Relaxed point defects in MgGeO3 (R-3)

Each is one defect in a periodic cell, named by the atoms that it adds and removes. Nearby atoms may have rearranged, and its site needn't be the most stable one. Unless it was free, the lattice is the bulk crystal's, which may come from another functional.

One O vacancy (Ge26Mg26O77), relaxed in HSE06:
129
Lattice="-2.4682 9.9751 4.5849 9.8728 -2.85 4.5849 7.4046 7.1251 -4.5849" pbc="T T T"
Mg 7.402 7.103 -2.636
Mg 4.941 8.549 -2.045
Mg 7.405 4.263 -1.945
Mg 9.881 8.543 -1.93
O 4.273 4.195 -1.062
O 9.22 4.198 -1.06
O 6.568 5.867 -1.053
O 11.5 5.874 -1.074
O 3.971 7.015 -1.071
O 8.903 7.011 -1.064
O 6.748 8.465 -1.059
O 9.03 10.154 -1.066
O 6.445 11.296 -1.048
Ge 15.03 5.683 -0.402
Ge 2.451 1.406 -0.177
Ge 4.938 5.701 -0.181
Ge 9.888 5.706 -0.177
Ge 7.403 9.964 -0.178
Ge 4.934 14.24 -0.173
Ge 4.925 2.846 0.164
Ge 9.875 2.858 0.162
Ge 2.48 7.128 0.156
Ge 7.407 7.12 0.171
Ge 12.404 7.081 0.173
Ge 4.942 11.39 0.171
Ge 9.874 11.392 0.174
O 0.949 1.522 1.046
O 5.901 1.531 1.048
O 3.285 2.665 1.039
O 13.361 5.798 1.032
O 10.738 6.931 1.05
O 0.849 6.953 1.043
O 3.112 0.071 1.051
O 10.852 1.551 1.055
O 13.184 2.649 1.06
O 8.25 2.657 1.061
O 5.582 4.34 1.055
O 10.534 4.346 1.052
O 15.495 4.316 1.055
O 0.703 4.394 1.075
O 3.446 5.814 1.053
O 8.384 5.809 1.059
O 5.785 6.932 1.062
O 15.716 6.992 1.113
O 3.124 8.623 1.057
O 8.064 8.618 1.058
O 13.004 8.621 1.052
O 5.912 10.077 1.063
O 10.846 10.077 1.056
O 3.313 11.211 1.057
O 8.251 11.207 1.058
O 5.592 12.89 1.059
O 10.524 12.89 1.053
O 3.442 14.346 1.052
O 8.378 14.351 1.054
O 5.785 15.477 1.06
Mg 7.404 4.275 1.928
Mg 12.371 4.294 1.903
Mg 4.938 8.543 1.932
Mg 9.885 8.536 1.929
Mg 14.808 8.559 1.948
Mg 2.465 12.823 1.928
Mg 7.408 12.817 1.934
Mg 4.936 -0.004 1.951
Mg 2.504 4.286 1.961
Mg 7.394 1.427 2.646
Mg 12.336 1.424 2.64
Mg 0.009 5.702 2.65
Mg 4.942 5.698 2.641
Mg 9.884 5.698 2.63
Mg 2.471 9.974 2.64
Mg 7.408 9.97 2.636
Mg 12.347 9.96 2.638
Mg 9.873 14.243 2.648
O 11.271 -0.159 3.516
O 6.426 -0.101 3.488
O 4.285 1.345 3.519
O 9.219 1.314 3.543
O 6.563 3.036 3.52
O 11.496 3.027 3.516
O 3.968 4.159 3.523
O 8.899 4.163 3.509
O 1.821 5.625 3.522
O 6.751 5.624 3.525
O 11.693 5.623 3.518
O -0.841 7.304 3.522
O 4.099 7.305 3.527
O 9.031 7.304 3.531
O 13.976 7.303 3.522
O 1.495 8.44 3.525
O 6.434 8.437 3.531
O 11.369 8.434 3.526
O -0.676 9.893 3.522
O 4.286 9.896 3.533
O 9.213 9.89 3.536
O 14.163 9.893 3.52
O 11.504 11.546 3.534
O 1.601 11.582 3.516
O 6.56 11.576 3.53
O 3.956 12.708 3.519
O 8.9 12.703 3.516
O 13.846 12.704 3.517
O 11.668 14.106 3.504
Ge 4.934 2.828 4.407
Ge 9.878 2.876 4.403
Ge 2.472 7.12 4.412
Ge 7.405 7.121 4.403
Ge 12.351 7.12 4.404
Ge 4.933 11.4 4.411
Ge 9.882 11.396 4.405
Ge 7.397 4.268 4.752
Ge -0.001 8.535 4.758
Ge 4.936 8.544 4.761
Ge 9.875 8.542 4.759
Ge 12.34 12.831 4.763
Ge 9.894 0.074 4.861
O 8.39 2.96 5.633
O 5.781 4.085 5.641
O 8.066 5.766 5.635
O 10.845 7.23 5.643
O 3.312 8.36 5.641
O 5.912 7.23 5.66
O 8.234 8.36 5.659
O 5.598 10.034 5.661
O 10.508 10.038 5.66
Mg 4.919 5.68 6.537
Mg 9.887 5.693 6.521
Mg 7.434 10.026 6.471
Mg 7.416 7.059 7.184
